Relaxed surfaces of NiSiAl (P4/nmm)

Miller indices refer to the conventional cell with roughly a = 3.9 Å, c = 5.5 Å. A slab's termination, or an adsorbate's site, needn't be the most stable one. Unless it was free, the lattice is the bulk crystal's, which may come from another functional.

A (101) slab (10 Al, 10 Ni and 10 Si atoms), relaxed in r2SCAN:
30
Lattice="3.8907 0 0 0 6.7126 0 0 0 28.2471" pbc="T T F"
Al 0.973 2.845 7.094
Si 2.918 6.162 7.127
Ni 0.973 0.493 7.73
Ni 2.918 4.021 7.855
Al 2.918 1.682 8.545
Si 0.973 5.069 8.569
Al 0.973 0.557 10.149
Si 2.918 3.899 10.146
Ni 0.973 4.933 10.889
Ni 2.918 1.762 11.035
Si 0.973 2.793 11.734
Al 2.918 6.131 11.741
Si 2.918 1.634 13.345
Al 0.973 4.996 13.334
Ni 0.973 2.658 14.05
Ni 2.918 6.204 14.197
Si 0.973 0.515 14.902
Al 2.918 3.867 14.913
Al 0.973 2.732 16.506
Si 2.918 6.07 16.513
Ni 0.973 0.388 17.212
Ni 2.918 3.93 17.358
Al 2.918 1.593 18.099
Si 0.973 4.963 18.101
Al 0.973 0.468 19.702
Si 2.918 3.793 19.678
Ni 0.973 4.842 20.392
Ni 2.918 1.657 20.517
Si 0.973 2.7 21.121
Al 2.918 6.017 21.153

A (100) slab (8 Al, 8 Ni and 8 Si atoms), relaxed in r2SCAN:
24
Lattice="3.8907 0 0 0 5.47 0 0 0 27.5973" pbc="T T F"
Ni 2.918 1.332 7.017
Al 0.973 2.832 6.98
Si 0.973 0.108 7.058
Si 2.918 0.055 8.888
Al 2.918 2.798 8.916
Ni 0.973 4.279 8.961
Si 0.973 0.04 10.923
Ni 2.918 1.279 10.859
Al 0.973 2.762 10.865
Si 2.918 0.015 12.801
Al 2.918 2.743 12.829
Ni 0.973 4.23 12.83
Ni 2.918 1.24 14.767
Al 0.973 2.727 14.768
Si 0.973 5.455 14.797
Al 2.918 2.708 16.733
Ni 0.973 4.191 16.738
Si 2.918 5.431 16.675
Ni 2.918 1.192 18.636
Al 0.973 2.672 18.682
Si 0.973 5.415 18.709
Si 2.918 5.362 20.54
Al 2.918 2.638 20.617
Ni 0.973 4.138 20.58

A (201) slab (12 Al, 12 Ni and 12 Si atoms), relaxed in r2SCAN:
36
Lattice="3.8907 0 0 0 11.6113 0 0 0 24.9772" pbc="T T F"
Si 2.918 11.45 7.177
Ni 0.973 1.016 7.471
Al 2.918 2.44 7.943
Al 0.973 8.21 8.035
Ni 2.918 9.555 8.43
Si 0.973 10.754 8.753
Si 2.918 4.884 8.886
Ni 0.973 6.066 9.223
Al 2.918 7.436 9.685
Al 0.973 1.689 9.757
Ni 2.918 3.053 10.334
Si 0.973 4.243 10.617
Si 2.918 9.993 10.681
Ni 0.973 11.197 11.049
Al 2.918 0.957 11.559
Al 0.973 6.756 11.554
Ni 2.918 8.137 12.068
Si 0.973 9.331 12.388
Si 2.918 3.524 12.589
Ni 0.973 4.717 12.909
Al 0.973 0.285 13.418
Al 2.918 6.098 13.424
Ni 2.918 1.657 13.928
Si 0.973 2.861 14.296
Si 2.918 8.611 14.361
Ni 0.973 9.801 14.643
Al 2.918 11.165 15.221
Al 0.973 5.418 15.292
Ni 2.918 6.788 15.755
Si 0.973 7.97 16.092
Si 2.918 2.1 16.224
Ni 0.973 3.299 16.548
Al 2.918 4.644 16.942
Al 0.973 10.414 17.034
Ni 2.918 0.226 17.506
Si 0.973 1.404 17.801

A (112) slab (12 Al, 12 Ni and 12 Si atoms), relaxed in r2SCAN:
36
Lattice="5.5022 0 0 0 7.7586 0 0 0 23.8435" pbc="T T F"
Ni 0 7.597 7.049
Al 1.328 1.944 7.073
Al 4.174 1.944 7.073
Ni 0 4.034 7.141
Si 1.487 5.822 7.129
Si 4.015 5.822 7.129
Ni 2.751 2.034 9.034
Si 1.372 3.909 8.958
Si 4.13 3.909 8.958
Al 1.374 7.734 9.014
Al 4.128 7.734 9.014
Ni 2.751 5.741 9.053
Ni 0 3.769 10.826
Si 1.382 1.916 10.913
Si 4.12 1.916 10.913
Al 1.367 5.8 10.99
Al 4.135 5.8 10.99
Ni 0 0.07 11.068
Ni 2.751 1.79 12.776
Al 1.384 3.819 12.854
Al 4.119 3.819 12.854
Si 1.369 7.702 12.93
Si 4.133 7.702 12.93
Ni 2.751 5.85 13.017
Al 1.377 1.884 14.83
Al 4.125 1.884 14.83
Ni 0 3.878 14.79
Ni 0 7.585 14.809
Si 1.379 5.71 14.886
Si 4.123 5.71 14.886
Si 1.264 3.797 16.714
Si 4.238 3.797 16.714
Ni 2.751 5.584 16.703
Ni 2.751 2.022 16.794
Al 1.423 7.674 16.771
Al 4.079 7.674 16.771
